Relaxed surfaces of Zn2SbScO6 (R3)

Miller indices refer to the conventional cell with roughly a = 5.2 Å, c = 14.0 Å. A slab's termination, or an adsorbate's site, needn't be the most stable one. Unless it was free, the lattice is the bulk crystal's, which may come from another functional.

A (10-14) slab (48 O, 8 Sb, 8 Sc and 16 Zn atoms), relaxed in r2SCAN with the first 34 atoms held:
80
Lattice="7.64 0 0 0 10.4602 0 0 0 25.997" pbc="T T F"
O 4.062 4.306 10.985
O 4.062 9.536 10.985
Zn 1.972 0 11.458
Zn 5.746 0 11.517
Zn 1.972 5.23 11.458
Zn 5.746 5.23 11.517
Sc 7.42 2.615 11.822
Sc 7.42 7.845 11.822
Sb 3.559 2.615 11.876
Sb 3.559 7.845 11.876
O 5.395 1.898 12.018
O 1.7 3.35 12.034
O 5.395 7.128 12.018
O 1.7 8.58 12.034
O 2.825 1.059 12.905
O 2.825 6.289 12.905
O 6.66 4.257 12.999
O 6.66 9.487 12.999
O 3.83 3.436 13.684
O 3.83 8.666 13.684
O 0.002 1.691 13.759
O 0.002 6.921 13.759
Zn 5.553 2.615 14.233
Zn 5.553 7.845 14.233
Zn 1.687 2.615 14.292
Zn 1.687 7.845 14.292
Sc 3.361 0 14.596
Sb 7.139 0 14.65
Sc 3.361 5.23 14.596
Sb 7.139 5.23 14.65
O 5.28 0.735 14.808
O 1.335 4.513 14.792
O 5.28 5.965 14.808
O 1.335 9.743 14.792
O 7.029 4.094 7.545
O 0.81 1.572 8.103
O 4.546 8.713 8.125
O 4.05 3.329 8.198
O 0.263 6.925 8.211
Zn 5.916 2.762 8.337
Zn 6.052 7.745 8.618
Zn 2.27 2.658 8.712
O 5.865 0.818 8.865
Sb 7.529 5.146 9.031
Sc 3.954 10.214 9.013
Sb 0.076 0.184 9.146
Sc 3.849 5.042 9.096
Zn 1.694 7.733 9.138
O 1.818 9.661 9.104
O 1.795 4.583 9.194
O 5.663 5.933 9.297
O 6.938 9.009 10.016
O 6.841 3.686 10.231
O 3.052 6.88 10.216
O 3.069 1.558 10.267
O 0.269 6.117 10.867
O 0.236 0.817 10.963
O 6.469 8.874 15.609
O 2.71 1.726 15.704
O 6.436 3.625 15.663
O 2.58 6.866 15.707
O 7.606 0.875 16.426
O 3.652 4.401 16.612
O 7.225 5.947 16.591
O 3.448 9.52 16.707
Zn 5.232 5.564 16.884
Zn 1.572 10.448 17.148
Sc 6.97 2.51 17.199
Sb 3.112 2.674 17.326
Zn 1.282 5.279 17.303
Sb 2.908 7.749 17.398
Sc 6.681 8.375 17.538
O 4.829 7.281 17.638
O 1.249 3.346 17.654
O 1.149 8.631 17.716
O 5.006 2.297 17.786
Zn 4.516 0.234 18.153
O 2.735 1.095 18.391
O 2.356 6.29 18.478
O 6.048 9.812 18.543

A (10-14) slab (24 O, 4 Sb, 4 Sc and 8 Zn atoms), relaxed in r2SCAN with the first 16 atoms held:
40
Lattice="5.2301 0 0 0 7.64 0 0 0 25.3111" pbc="T T F"
Zn 0 2.451 10.772
Zn 0 6.226 10.831
Sc 2.615 0.26 11.136
Sb 2.615 4.038 11.19
O 1.88 2.179 11.348
O 3.332 5.874 11.332
O 4.171 3.304 12.219
O 0.974 7.14 12.313
O 1.794 4.31 12.999
O 3.539 0.481 13.073
Zn 2.615 6.032 13.547
Zn 2.615 2.166 13.606
Sc 0 3.84 13.91
Sb 0 7.619 13.964
O 0.717 1.814 14.106
O 4.495 5.76 14.122
O 3.51 1.147 7.433
O 1.855 4.527 7.454
Zn 2.59 2.716 8.02
Zn 2.566 6.12 8.178
O 4.484 6.208 8.198
Sb 5.091 0.509 8.357
Sc 0.146 4.333 8.412
O 0.697 2.309 8.5
O 1.524 7.311 9.28
O 3.626 3.605 9.517
O 4.415 0.669 10.182
O 0.941 4.589 10.245
O 3.579 3.132 14.935
O 1.624 6.985 14.873
O 4.347 0.348 15.752
O 0.993 4.013 15.872
Zn 0.054 1.812 16.577
Sb 2.719 3.487 16.61
Sc 2.443 7.284 16.655
O 3.237 5.36 16.904
O 1.953 1.724 17.02
Zn 5.143 5.121 17.207
O 4.328 3.14 17.639
O 0.947 6.554 17.703

A (01-12) slab (18 O, 3 Sb, 3 Sc and 6 Zn atoms), relaxed in r2SCAN with the first 10 atoms held:
30
Lattice="5.2301 0 0 0 5.5692 0 0 0 24.9024" pbc="T T F"
O 0.717 5.556 11.256
O 1.88 2.766 11.382
Zn 2.615 0.516 11.563
Zn 0 3.363 11.604
O 4.171 1.995 12.577
O 3.589 4.688 12.601
Sb 2.615 3.084 13.221
Sc 0 0.356 13.257
O 1.794 1.305 13.647
O 0.924 4.015 13.645
O 3.225 2.219 7.544
O 4.484 5.001 7.613
Zn 2.764 0.373 7.825
Zn 4.922 3.041 7.855
O 1.636 4.597 8.737
O 0.838 1.668 8.76
Sc 2.558 2.829 9.318
Sb 5.222 5.552 9.36
O 3.566 0.929 9.934
O 4.394 3.781 9.917
O 3.36 3.169 15.118
O 4.369 0.373 15.181
Zn 0.086 3.405 15.278
Zn 2.452 0.743 15.37
O 1.024 2.13 16.497
O 1.455 5.036 16.525
Sb 5.067 0.566 16.961
Sc 2.78 3.388 17.033
O 3.678 1.699 17.623
O 4.276 4.538 17.662

A (11-20) slab (24 O, 4 Sb, 4 Sc and 8 Zn atoms), relaxed in r2SCAN with the first 16 atoms held:
40
Lattice="5.5692 0 0 0.6575 7.6117 0 0 0 24.7778" pbc="T T F"
O 5.88 5.754 10.39
Zn 3.363 2.17 11.124
Sc 0.356 3.824 11.124
Zn 3.629 5.935 11.124
Sb 6.197 7.593 11.124
O 5.556 1.822 11.841
O 4.015 4.211 12.049
O 2.232 6.973 12.098
O 5.108 6.95 12.68
O 1.305 4.213 12.918
O 2.766 1.948 13.005
Sc 2.812 0.018 13.739
Zn 0.516 2.13 13.739
Sb 3.084 3.787 13.739
Zn 0.907 5.976 13.739
O 3.1 5.628 14.456
O 1.451 4.682 7.538
O 4.664 0.104 7.649
O 2.214 2.033 7.847
Zn 0.191 1.69 8.233
Zn 0.629 6.161 8.392
Sc 2.921 0.152 8.538
Sb 2.821 3.816 8.541
O 4.607 3.098 9.08
O 3.402 5.664 9.111
O 0.991 0.346 9.515
O 2.054 3.314 10.236
O 3.762 0.451 10.343
O 0.888 0.406 14.568
O 4.718 3.179 14.635
O 1.992 3.138 15.317
O 3.71 0.398 15.684
O 5.946 5.778 15.663
Sb 0.021 0.061 16.268
Sc 5.728 3.829 16.297
Zn 3.458 2.293 16.399
Zn 3.131 5.704 16.496
O 5.465 1.845 17.009
O 3.968 4.137 17.119
O 2.066 7.006 17.375

A (10-17) slab (36 O, 6 Sb, 6 Sc and 12 Zn atoms), relaxed in r2SCAN with the first 24 atoms held:
60
Lattice="5.2301 0 0 -2.6151 11.5582 0 0 0 26.2298" pbc="T T F"
Sc 2.615 0.446 11.124
O -1.691 8.543 11.118
Zn 2.615 10.307 11.23
O 4.171 3.662 11.445
O 0.717 10.085 11.8
O 1.794 4.825 11.96
Zn 2.615 6.629 12.079
Sb 0 8.269 12.103
O -1.641 11.549 12.448
O -0.735 6.502 12.703
O 3.539 1.127 12.951
Sc 0 4.588 12.958
Zn 2.615 2.89 13.064
O 1.556 7.803 13.278
O 0.717 2.669 13.634
O -0.821 8.967 13.794
Sb 0 0.852 13.937
Zn 0 10.77 13.912
O 3.589 4.133 14.282
O 1.88 10.644 14.536
O 0.924 5.268 14.785
Sc 2.615 8.73 14.792
Zn 0 7.032 14.898
O 1.556 0.386 15.112
O 3.512 0.099 7.482
O 0.758 1.548 7.872
Zn 2.644 1.744 8.013
O -0.638 7.888 8.394
Zn 0.096 9.638 8.51
Sb 2.541 11.507 8.484
O 2.042 9.591 8.647
O 3.567 3.202 8.787
O 0.983 4.53 9.252
Sc 2.876 7.829 9.341
Zn 0.046 6.194 9.407
O -1.035 10.935 9.492
Zn 0.009 2.788 9.818
O 3.362 5.915 9.887
O 4.431 0.549 10.155
Sb 2.61 4.112 10.262
O 1.049 7.458 10.611
O 1.797 2.3 10.67
O 3.345 6.801 15.448
O 4.365 1.567 15.598
Zn 0.023 3.265 15.761
Sb 2.621 4.978 15.793
O 0.974 8.263 16.061
O 1.873 3.289 16.396
Sc 2.439 1.272 16.692
O -1.685 9.429 16.777
O -0.98 4.569 16.933
Zn 2.608 11.287 17.1
O 0.723 10.954 17.25
O 1.828 5.832 17.483
Sb 0.098 9.16 17.545
Zn 2.6 7.68 17.69
O 1.055 0.967 17.931
Sc 0.03 5.665 18.124
O -0.791 7.4 18.228
O 1.435 8.732 18.816

A (2-1-16) slab (36 O, 6 Sb, 6 Sc and 12 Zn atoms), relaxed in r2SCAN with the first 20 atoms held:
60
Lattice="7.64 0 0 -3.5804 8.3212 0 0 0 24.4286" pbc="T T F"
O 4.062 3.422 10.937
O 5.395 0.808 11.108
O 3.08 6.095 11.076
Sc -0.22 1.549 11.163
Sb 3.559 1.531 11.213
O 0.25 5.093 11.449
O 1.7 2.171 11.607
Zn 1.972 4.136 11.692
Zn 5.746 4.116 11.748
O -0.756 8.042 11.665
O 0.002 0.032 12.681
O -0.98 2.705 12.819
O -2.245 5.739 12.852
Sc -0.22 6.48 12.907
Sb 3.559 6.462 12.957
O 3.83 1.703 13.193
Zn 5.553 0.745 13.436
O 2.825 4.652 13.409
O 1.7 7.102 13.351
Zn 1.687 0.726 13.491
O 0.601 1.897 7.428
O -1.683 7.792 7.476
O 5.783 0.767 7.694
O -0.636 4.436 7.654
Sb 0.073 0.106 7.847
Zn 5.954 2.808 7.888
O 4.033 3.381 7.931
Sc 0.202 8.256 7.912
Zn 2.205 2.673 8.17
O 3.346 6.682 8.209
Sc 3.84 4.879 9.193
O 0.494 6.789 9.186
O 3.085 1.113 9.349
O 1.796 4.225 9.379
Sb -0.086 4.826 9.414
O 0.291 0.194 9.786
O -1.917 5.534 9.926
O -0.816 3.067 10.017
Zn 2.193 7.423 10.024
Zn -1.689 7.422 10.07
O 1.281 2.261 14.63
O -0.09 4.929 14.563
O -0.882 7.736 14.601
Sb -0.531 3.031 14.678
Sc 3.19 3.25 14.651
O 4.005 6.621 14.979
O 6.359 1.162 15.158
O 5.19 3.643 15.164
Zn -1.974 5.613 15.227
Sc 3.425 7.946 16.216
Zn 0.988 5.365 16.306
O 2.307 4.012 16.415
Sb -0.463 7.976 16.455
O 3.632 1.526 16.708
Zn 5.349 2.329 16.7
O -0.447 2.97 16.74
O 1.461 7.382 16.668
Zn 1.465 2.312 16.833
O -0.876 6.148 16.891
O 1.263 0.312 16.968

A (0001) slab (72 O, 12 Sb, 12 Sc and 24 Zn atoms), relaxed in r2SCAN with the first 56 atoms held:
120
Lattice="10.4602 0 0 -5.2301 9.0588 0 0 0 29.5496" pbc="T T F"
O 0.717 1.481 12.13
O 5.947 1.481 12.13
O -1.691 3.168 12.13
O 3.539 3.168 12.13
O 0.974 4.41 12.13
O 6.204 4.41 12.13
O -1.898 6.011 12.13
O 3.332 6.011 12.13
O -4.306 7.697 12.13
O 0.924 7.697 12.13
O -1.641 8.939 12.13
O 3.589 8.939 12.13
Zn 2.615 1.51 12.741
Zn 7.845 1.51 12.741
Zn 0 6.039 12.741
Zn 5.23 6.039 12.741
Sc 0 0 13.525
Sc 5.23 0 13.525
Sc -2.615 4.529 13.525
Sc 2.615 4.529 13.525
O 1.794 0.187 14.533
O 7.024 0.187 14.533
O 4.171 1.46 14.533
O 9.401 1.46 14.533
O 1.88 2.882 14.533
O 7.111 2.882 14.533
O -0.821 4.717 14.533
O 4.409 4.717 14.533
O 1.556 5.989 14.533
O 6.786 5.989 14.533
O -0.735 7.412 14.533
O 4.495 7.412 14.533
Zn 0 3.02 15.155
Zn 5.23 3.02 15.155
Zn -2.615 7.549 15.155
Zn 2.615 7.549 15.155
Sb 2.615 1.51 15.797
Sb 7.845 1.51 15.797
Sb 0 6.039 15.797
Sb 5.23 6.039 15.797
O 0.924 1.658 16.809
O 6.154 1.658 16.809
O -1.641 2.9 16.809
O 3.589 2.9 16.809
O 0.717 4.501 16.809
O 5.947 4.501 16.809
O -1.691 6.187 16.809
O 3.539 6.187 16.809
O -4.257 7.429 16.809
O 0.974 7.429 16.809
O -1.898 9.03 16.809
O 3.332 9.03 16.809
Zn 0 0 17.42
Zn 5.23 0 17.42
Zn -2.615 4.529 17.42
Zn 2.615 4.529 17.42
Zn 5.231 3.019 7.238
O 6.774 1.951 7.326
O 3.533 2.219 7.327
O 5.385 4.89 7.326
Sc 2.74 1.64 8.919
Sc 7.671 1.554 8.919
Sc 5.28 5.865 8.919
Sc -0.001 6.039 9.147
O -0.853 1.673 9.816
O 1.575 3.031 9.846
O -3.393 6.18 9.846
O 4.208 7.482 9.816
O 1.819 8.908 9.846
O -3.355 8.962 9.816
O -0.773 4.45 9.875
O 1.761 6.164 9.875
O -0.989 7.503 9.875
O 4.421 1.632 9.974
O 6.837 3.013 9.974
O 4.433 4.414 9.974
Zn 0 0 10.4
Zn 5.251 0 10.605
Zn -2.626 4.547 10.605
Zn 2.605 4.512 10.605
Sb -0.004 2.981 11.029
Sb -2.646 7.572 11.029
Sb 2.65 7.565 11.029
Sb 5.23 3.02 11.09
Sc -0.005 3.049 18.152
Sc 5.207 3.001 18.153
Sc -2.615 7.549 18.203
Sc 2.643 7.538 18.152
O -0.8 1.444 19.233
O 6.994 3.115 19.233
O 1.75 3.21 19.213
O 4.189 4.439 19.213
O 1.905 5.937 19.213
O 1.65 9.029 19.233
O 4.413 1.315 19.268
O -1.067 4.579 19.268
O 4.499 7.693 19.268
O -3.381 5.98 19.36
O -0.875 7.67 19.361
O -3.591 8.996 19.36
Zn 2.567 1.601 20.091
Zn 0.103 6.035 20.091
Zn 5.175 5.951 20.091
Sb -0.038 0.113 20.401
Zn 7.845 1.51 20.383
Sb 7.766 4.44 20.401
Sb 0.116 9.034 20.401
Sb 2.615 4.529 20.483
O 8.848 0.044 21.539
O 0.97 1.341 21.515
O 6.074 1.374 21.539
O 3.325 2.98 21.454
O 8.613 3.111 21.538
O 0.918 4.689 21.454
O 6.198 4.698 21.515
O 3.602 5.919 21.454
O 0.677 7.547 21.515
Zn 0.061 3.02 21.648
Zn 5.199 3.072 21.648
Zn 2.585 7.496 21.648
